Relaxed structures: Fd-3m MgAl2O4(111) on P63/mmc Al5C3N(0001)

2 cells of MgAl2O4(111) on 6 of Al5C3N(0001), with [1-10] along [1-100]; the film is strained by +0.9% and +0.9% in the plane and −0.3% along its normal. The learned potential PET-MAD placed the film on the substrate, for up to three pairs of terminations. DFT then relaxed up to 6 Å on each side of the interface, with the rest of the substrate held and the rest of the film rigid, and the same atoms of each slab alone.

The interface (92 Al, 36 C, 16 Mg, 12 N and 64 O atoms), relaxed in r2SCAN+rVV10:
220
Lattice="0 5.7543 0 -9.9668 0 0 0 0 51.84" pbc="T T F"
Al -8.306 2.876 6.583
Al -4.984 2.876 6.583
Al -1.662 2.876 6.583
Al -6.645 5.753 6.583
Al -3.323 5.753 6.583
Al -0.001 5.753 6.583
C -6.645 1.917 6.827
C -3.323 1.917 6.827
C 0 1.917 6.827
C -8.306 4.794 6.827
C -4.984 4.794 6.827
C -1.662 4.794 6.827
Al -9.963 1.916 8.768
Al -6.641 1.916 8.768
Al -3.319 1.916 8.768
Al -8.302 4.793 8.768
Al -4.98 4.793 8.768
Al -1.658 4.793 8.768
C -8.305 2.875 9.775
C -4.983 2.875 9.775
C -1.66 2.875 9.775
C -6.644 5.753 9.775
C -3.321 5.753 9.775
C 0.001 5.753 9.775
Al -8.305 0.958 10.76
Al -4.983 0.958 10.76
Al -1.661 0.958 10.76
Al -6.644 3.835 10.76
Al -3.322 3.835 10.76
Al 0 3.835 10.76
C -8.306 0.959 12.674
C -4.983 0.959 12.674
C -1.661 0.959 12.674
C -6.644 3.836 12.674
C -3.322 3.836 12.674
C 0 3.836 12.674
Al -6.644 0 12.965
Al -3.322 0 12.965
Al 0 0 12.965
Al -8.306 2.877 12.965
Al -4.983 2.877 12.965
Al -1.661 2.877 12.965
N -6.644 0 14.956
N -3.322 0 14.956
N 0 0 14.956
Al -8.306 0.959 14.956
Al -4.983 0.959 14.956
Al -1.661 0.959 14.956
N -8.306 2.877 14.956
N -4.983 2.877 14.956
N -1.661 2.877 14.956
Al -6.644 3.836 14.956
Al -3.322 3.836 14.956
Al 0 3.836 14.956
Al -6.644 0 16.946
Al -3.322 0 16.946
Al 0 0 16.946
Al -8.306 2.877 16.946
Al -4.983 2.877 16.946
Al -1.661 2.877 16.946
C -8.306 0.959 17.238
C -4.983 0.959 17.238
C -1.661 0.959 17.238
C -6.644 3.836 17.238
C -3.322 3.836 17.238
C 0 3.836 17.238
Al -8.306 0.959 19.154
Al -4.983 0.959 19.154
Al -1.661 0.959 19.154
Al -6.644 3.836 19.154
Al -3.322 3.836 19.154
Al 0 3.836 19.154
C -6.644 0 20.145
C -3.322 0 20.145
C 0 0 20.145
C -8.306 2.877 20.145
C -4.983 2.877 20.145
C -1.661 2.877 20.145
Al -6.623 1.924 21.085
Al -3.351 1.911 21.077
Al -9.964 1.946 21.163
Al -8.256 4.785 21.171
Al -4.98 4.776 21.207
Al -1.7 4.792 21.158
C -3.363 1.913 22.925
C -6.623 1.951 22.936
C 0 1.928 23.127
C -8.272 4.792 23.134
C -4.977 4.791 23.141
C -1.678 4.791 23.112
Al -9.958 5.738 23.3
Al -6.592 0.129 23.439
Al -3.357 0.099 23.443
Al -8.204 2.822 23.44
Al -1.788 2.808 23.406
Al -4.979 2.8 23.484
Al -1.726 4.729 25.139
Al -0.05 1.99 25.172
Al -8.188 4.801 25.183
Al -5.008 4.765 25.261
N -6.611 0.066 25.438
N -4.964 2.876 25.431
N -1.727 2.854 25.423
N -8.313 2.881 25.545
N -9.965 5.744 25.52
N -3.308 5.739 25.516
Al -6.462 1.917 26.064
Al -3.401 2.003 26.073
Al -0.009 5.644 27.336
Mg -3.278 5.525 27.615
Mg -8.418 2.776 27.657
O -3.86 1.559 27.799
O -6.567 2.353 27.858
O -9.239 1.168 28.273
O -4.203 4.112 28.319
O -9.22 4.353 28.26
O -1.487 5.598 28.261
O -1.565 2.771 28.4
O -6.677 5.491 28.366
Al -3.301 2.743 29.132
Al -5.946 1.224 29.204
Al -5.731 4.196 29.247
Al -0.871 1.349 29.394
Al -0.878 4.132 29.422
Al -8.255 5.548 29.388
O -5.063 2.611 30.092
O -0.007 5.594 30.304
O -7.416 1.098 30.41
O -2.444 1.44 30.394
O -7.366 4.243 30.414
O -5.182 5.614 30.404
O -0.179 2.72 30.485
O -2.425 3.992 30.459
Mg -3.346 5.596 31.044
Mg -8.308 2.687 31.082
Al -6.642 5.566 31.648
Al -1.713 2.705 31.662
Mg -5.007 2.68 32.134
Mg -0.027 5.569 32.258
O -5.935 1.095 32.859
O -0.949 1.409 32.861
O -3.164 2.692 32.859
O -0.951 3.972 32.859
O -5.933 4.286 32.861
O -8.147 5.569 32.859
O -8.334 2.691 32.979
O -3.35 5.568 32.979
Al -7.501 1.253 33.956
Al -2.52 1.252 33.955
Al -0.028 2.69 33.956
Al -7.503 4.13 33.955
Al -2.518 4.13 33.956
Al -5.011 5.567 33.956
O -1.688 2.69 34.932
O -6.671 5.567 34.932
O -4.088 1.095 35.05
O -9.069 1.41 35.052
O -6.856 2.691 35.051
O -9.072 3.973 35.05
O -4.086 4.287 35.052
O -1.873 5.568 35.051
Mg -5.01 2.691 35.681
Mg -0.027 5.568 35.681
Al -8.332 2.692 36.275
Al -3.349 5.569 36.275
Mg -1.688 2.691 36.869
Mg -6.671 5.568 36.869
O -2.612 1.095 37.498
O -7.594 1.409 37.499
O -9.809 2.692 37.498
O -7.596 3.972 37.498
O -2.61 4.286 37.499
O -4.825 5.569 37.498
O -5.011 2.691 37.618
O -0.028 5.568 37.618
Al -9.164 1.252 38.593
Al -4.179 1.253 38.594
Al -6.672 2.69 38.594
Al -9.162 4.13 38.594
Al -4.181 4.13 38.593
Al -1.689 5.567 38.594
O -8.332 2.69 39.571
O -3.349 5.567 39.571
O -0.766 1.095 39.689
O -5.747 1.41 39.69
O -3.534 2.691 39.69
O -5.75 3.973 39.689
O -0.764 4.287 39.69
O -8.518 5.568 39.69
Mg -1.69 2.691 40.401
Mg -6.67 5.568 40.355
Al -5.025 2.691 40.927
Al -0.003 5.57 40.904
Mg -8.284 2.693 41.541
Mg -3.401 5.567 41.49
O -9.31 1.12 42.09
O -4.223 1.418 42.1
O -6.448 2.69 42.107
O -4.222 3.961 42.101
O -9.308 4.267 42.093
O -1.566 5.571 42.161
O -6.709 5.566 42.254
O -1.691 2.695 42.441
Al -0.788 1.175 43.217
Al -3.489 2.689 43.191
Al -0.791 4.213 43.217
Al -5.899 1.242 43.335
Al -5.899 4.136 43.335
Al -8.282 5.566 43.365
O -7.485 1.175 44.221
O -4.996 2.69 44.194
O -7.486 4.203 44.221
O -5.146 5.566 44.182
O -0.04 5.57 44.189
O -2.428 1.362 44.522
O -0.144 2.689 44.513
O -2.422 4.027 44.533
Mg -3.464 5.571 44.798
Mg -8.227 2.688 44.9
Al -1.674 2.69 45.282

The strained slab of Fd-3m MgAl2O4(111) alone (32 Al, 16 Mg and 64 O atoms), relaxed in r2SCAN+rVV10:
112
Lattice="0 5.7543 0 -9.9668 0 0 0 0 32" pbc="T T F"
Al -0.045 5.564 7.078
Mg -8.187 2.687 7.434
Mg -3.475 5.563 7.4
O -9.265 1.18 7.674
O -9.263 4.196 7.676
O -1.59 5.563 7.744
O -4.205 1.331 8.042
O -4.206 4.041 8.042
O -6.531 2.686 8.091
O -1.684 2.687 8.067
O -6.7 5.563 8.06
Al -5.786 1.26 8.947
Al -3.409 2.686 8.914
Al -5.786 4.112 8.947
Al -0.936 1.345 9.059
Al -0.937 4.03 9.058
Al -8.162 5.563 9.109
O -0.006 5.565 9.779
O -4.972 2.686 10.027
O -0.137 2.687 10.092
O -7.449 1.085 10.17
O -2.373 1.383 10.175
O -2.373 3.991 10.174
O -7.449 4.287 10.171
O -5.234 5.564 10.155
Mg -8.274 2.686 10.796
Mg -3.401 5.564 10.751
Al -1.715 2.687 11.387
Al -6.643 5.564 11.367
Mg -5.005 2.687 11.938
Mg -0.016 5.564 11.893
O -5.928 1.092 12.585
O -0.943 1.406 12.586
O -3.158 2.689 12.585
O -0.945 3.969 12.585
O -5.926 4.283 12.586
O -8.141 5.566 12.585
O -8.328 2.688 12.705
O -3.344 5.565 12.705
Al -7.495 1.25 13.682
Al -2.514 1.249 13.681
Al -0.021 2.687 13.682
Al -7.497 4.126 13.681
Al -2.511 4.127 13.682
Al -5.005 5.564 13.682
O -1.682 2.687 14.658
O -6.665 5.564 14.658
O -4.082 1.092 14.777
O -9.063 1.406 14.778
O -6.85 2.688 14.777
O -9.066 3.969 14.777
O -4.08 4.284 14.778
O -1.867 5.565 14.777
Mg -5.004 2.688 15.407
Mg -0.021 5.565 15.407
Al -8.326 2.688 16.001
Al -3.343 5.565 16.001
Mg -1.681 2.688 16.595
Mg -6.665 5.565 16.595
O -2.606 1.092 17.224
O -7.588 1.406 17.225
O -9.802 2.689 17.224
O -7.59 3.969 17.224
O -2.604 4.283 17.225
O -4.819 5.566 17.224
O -5.005 2.688 17.344
O -0.022 5.565 17.344
Al -9.158 1.249 18.319
Al -4.173 1.25 18.32
Al -6.666 2.687 18.32
Al -9.156 4.127 18.32
Al -4.175 4.126 18.319
Al -1.683 5.564 18.32
O -8.326 2.687 19.297
O -3.343 5.564 19.297
O -0.76 1.092 19.415
O -5.741 1.406 19.416
O -3.528 2.688 19.416
O -5.743 3.969 19.415
O -0.758 4.284 19.416
O -8.511 5.565 19.416
Mg -1.684 2.687 20.127
Mg -6.664 5.564 20.081
Al -9.963 5.566 20.63
Al -5.019 2.688 20.653
Mg -3.395 5.564 21.216
Mg -8.278 2.689 21.267
O -9.304 1.116 21.816
O -4.216 1.415 21.826
O -6.442 2.686 21.833
O -4.215 3.958 21.826
O -9.302 4.264 21.819
O -1.56 5.567 21.887
O -6.703 5.563 21.98
O -1.685 2.691 22.167
Al -0.782 1.172 22.942
Al -3.483 2.685 22.917
Al -0.785 4.209 22.943
Al -5.893 1.239 23.061
Al -5.893 4.132 23.061
Al -8.275 5.563 23.091
O -7.479 1.172 23.947
O -4.99 2.686 23.92
O -7.48 4.199 23.947
O -5.14 5.562 23.908
O -0.034 5.566 23.915
O -2.422 1.359 24.248
O -0.138 2.685 24.239
O -2.416 4.024 24.259
Mg -3.458 5.567 24.524
Mg -8.221 2.685 24.626
Al -1.668 2.687 25.008

The interface (92 Al, 36 C, 16 Mg, 12 N and 64 O atoms), relaxed in r2SCAN+rVV10:
220
Lattice="0 5.7543 0 -9.9668 0 0 0 0 51.84" pbc="T T F"
N -8.303 2.874 6.715
N -4.981 2.874 6.715
N -1.659 2.874 6.715
N -9.965 5.751 6.715
N -6.642 5.751 6.715
N -3.32 5.751 6.715
Al -8.304 0.956 6.854
Al -4.982 0.956 6.854
Al -1.66 0.956 6.854
Al -9.965 3.833 6.854
Al -6.643 3.833 6.854
Al -3.321 3.833 6.854
Al -8.304 2.873 8.745
Al -4.982 2.873 8.745
Al -1.66 2.873 8.745
Al -9.965 5.75 8.745
Al -6.643 5.75 8.745
Al -3.321 5.75 8.745
C -8.303 0.955 9.066
C -4.981 0.955 9.066
C -1.659 0.955 9.066
C -9.965 3.832 9.066
C -6.642 3.832 9.066
C -3.32 3.832 9.066
Al -8.305 0.959 10.977
Al -4.983 0.959 10.977
Al -1.661 0.959 10.977
Al -6.644 3.836 10.977
Al -3.322 3.836 10.977
Al 0 3.836 10.977
C -6.644 0 11.967
C -3.322 0 11.967
C 0 0 11.967
C -8.306 2.877 11.967
C -4.983 2.877 11.967
C -1.661 2.877 11.967
Al -6.644 1.918 12.959
Al -3.322 1.918 12.959
Al 0 1.918 12.959
Al -8.306 4.795 12.959
Al -4.983 4.795 12.959
Al -1.661 4.795 12.959
C -6.644 1.918 14.874
C -3.322 1.918 14.874
C 0 1.918 14.874
C -8.306 4.795 14.874
C -4.983 4.795 14.874
C -1.661 4.795 14.874
Al -6.644 0 15.166
Al -3.322 0 15.166
Al 0 0 15.166
Al -8.306 2.877 15.166
Al -4.983 2.877 15.166
Al -1.661 2.877 15.166
N -6.644 0 17.157
N -3.322 0 17.157
N 0 0 17.157
Al -6.644 1.918 17.157
Al -3.322 1.918 17.157
Al 0 1.918 17.157
N -8.306 2.877 17.157
N -4.983 2.877 17.157
N -1.661 2.877 17.157
Al -8.306 4.795 17.157
Al -4.983 4.795 17.157
Al -1.661 4.795 17.157
Al -6.644 0 19.147
Al -3.322 0 19.147
Al 0 0 19.147
Al -8.306 2.877 19.147
Al -4.983 2.877 19.147
Al -1.661 2.877 19.147
C -6.644 1.918 19.439
C -3.322 1.918 19.439
C 0 1.918 19.439
C -8.306 4.795 19.439
C -4.983 4.795 19.439
C -1.661 4.795 19.439
Al -3.303 1.924 21.333
Al -6.609 1.899 21.357
Al -0.038 1.862 21.353
Al -8.285 4.739 21.375
Al -4.976 4.813 21.361
Al -1.675 4.838 21.356
C -3.303 0.026 22.321
C -4.97 2.874 22.307
C -1.68 2.85 22.295
C -8.285 2.826 22.394
C -9.963 5.736 22.388
C -6.629 5.722 22.401
Al -8.29 0.913 23.277
Al -3.315 3.845 23.335
Al -0.113 3.757 23.281
Al -4.841 1.025 23.385
Al -6.526 3.764 23.365
Al -1.778 1.022 23.454
C -0.094 3.744 25.181
C -3.323 3.817 25.184
C -8.282 0.914 25.261
C -4.871 0.982 25.297
Al -8.36 2.935 25.26
C -6.618 3.793 25.315
Al -0.071 5.635 25.28
Al -6.475 5.738 25.307
C -1.668 0.935 25.39
Al -4.829 2.883 25.907
Al -1.791 2.905 25.888
Al -3.325 5.602 25.878
Al -8.269 0.92 27.166
Mg -6.728 3.806 27.521
Mg -1.536 0.867 27.593
O -2.313 2.561 27.803
O -4.879 3.511 27.799
O -2.688 5.188 27.865
O -9.726 0.896 28.15
O -7.565 2.217 28.13
O -7.517 5.399 28.129
O -5.01 0.836 28.193
O -9.873 3.826 28.244
Al -4.139 2.292 28.983
Al -1.626 3.8 28.981
Al -4.127 5.21 29.014
Al -6.549 0.888 29.241
Al -9.136 2.404 29.248
Al -9.131 5.191 29.266
O -3.307 3.751 29.924
O -8.263 0.905 30.167
O -3.451 0.908 30.176
O -0.763 5.07 30.245
O -5.659 5.317 30.247
O -5.673 2.173 30.255
O -0.735 2.506 30.254
O -8.45 3.792 30.323
Mg -1.651 0.917 30.896
Mg -6.592 3.751 30.911
Al -4.918 0.891 31.462
Al -0.008 3.774 31.499
Mg -3.297 3.768 31.964
Mg -8.274 0.893 32.109
O -6.433 0.895 32.691
O -4.22 2.175 32.691
O -9.201 2.489 32.692
O -1.449 3.772 32.691
O -9.203 5.052 32.691
O -4.218 5.366 32.692
O -1.636 0.893 32.811
O -6.619 3.771 32.811
Al -3.296 0.893 33.787
Al -5.786 2.333 33.787
Al -0.805 2.332 33.786
Al -8.28 3.77 33.787
Al -5.788 5.209 33.786
Al -0.803 5.21 33.787
O -4.957 0.892 34.763
O -9.94 3.77 34.763
O -0.158 0.893 34.883
O -2.374 2.175 34.882
O -7.355 2.489 34.883
O -5.142 3.771 34.883
O -7.357 5.052 34.882
O -2.371 5.367 34.883
Mg -8.279 0.893 35.513
Mg -3.295 3.771 35.513
Al -1.634 0.894 36.106
Al -6.617 3.771 36.106
Mg -4.956 0.893 36.7
Mg -9.94 3.771 36.7
O -3.11 0.895 37.33
O -0.897 2.175 37.33
O -5.879 2.489 37.331
O -8.094 3.772 37.33
O -5.881 5.052 37.33
O -0.895 5.366 37.331
O -8.28 0.893 37.45
O -3.297 3.771 37.45
Al -9.941 0.893 38.426
Al -7.45 2.332 38.425
Al -2.464 2.333 38.426
Al -4.957 3.77 38.426
Al -7.447 5.21 38.426
Al -2.466 5.209 38.425
O -1.634 0.892 39.402
O -6.618 3.77 39.402
O -6.803 0.893 39.522
O -9.018 2.175 39.521
O -4.032 2.489 39.522
O -1.819 3.771 39.522
O -4.035 5.052 39.521
O -9.016 5.367 39.522
Mg -4.955 0.893 40.187
Mg -9.942 3.77 40.233
Al -8.255 0.895 40.735
Al -3.31 3.771 40.759
Mg -1.687 0.892 41.321
Mg -6.569 3.772 41.373
O -7.595 2.199 41.922
O -2.508 2.498 41.932
O -4.733 3.769 41.938
O -2.507 5.041 41.932
O -7.593 5.347 41.924
O -9.818 0.896 41.993
O -4.994 0.891 42.085
O -9.943 3.774 42.273
Al -9.04 2.255 43.048
Al -1.774 3.768 43.022
Al -9.043 5.292 43.049
Al -6.567 0.892 43.197
Al -4.184 2.322 43.167
Al -4.184 5.215 43.166
O -8.292 0.895 44.02
O -3.432 0.891 44.013
O -3.281 3.769 44.026
O -5.771 2.255 44.053
O -5.772 5.282 44.052
O -8.396 3.768 44.344
O -0.714 2.442 44.353
O -0.707 5.107 44.364
Mg -1.749 0.896 44.63
Mg -6.512 3.768 44.732
Al -9.926 3.77 45.113
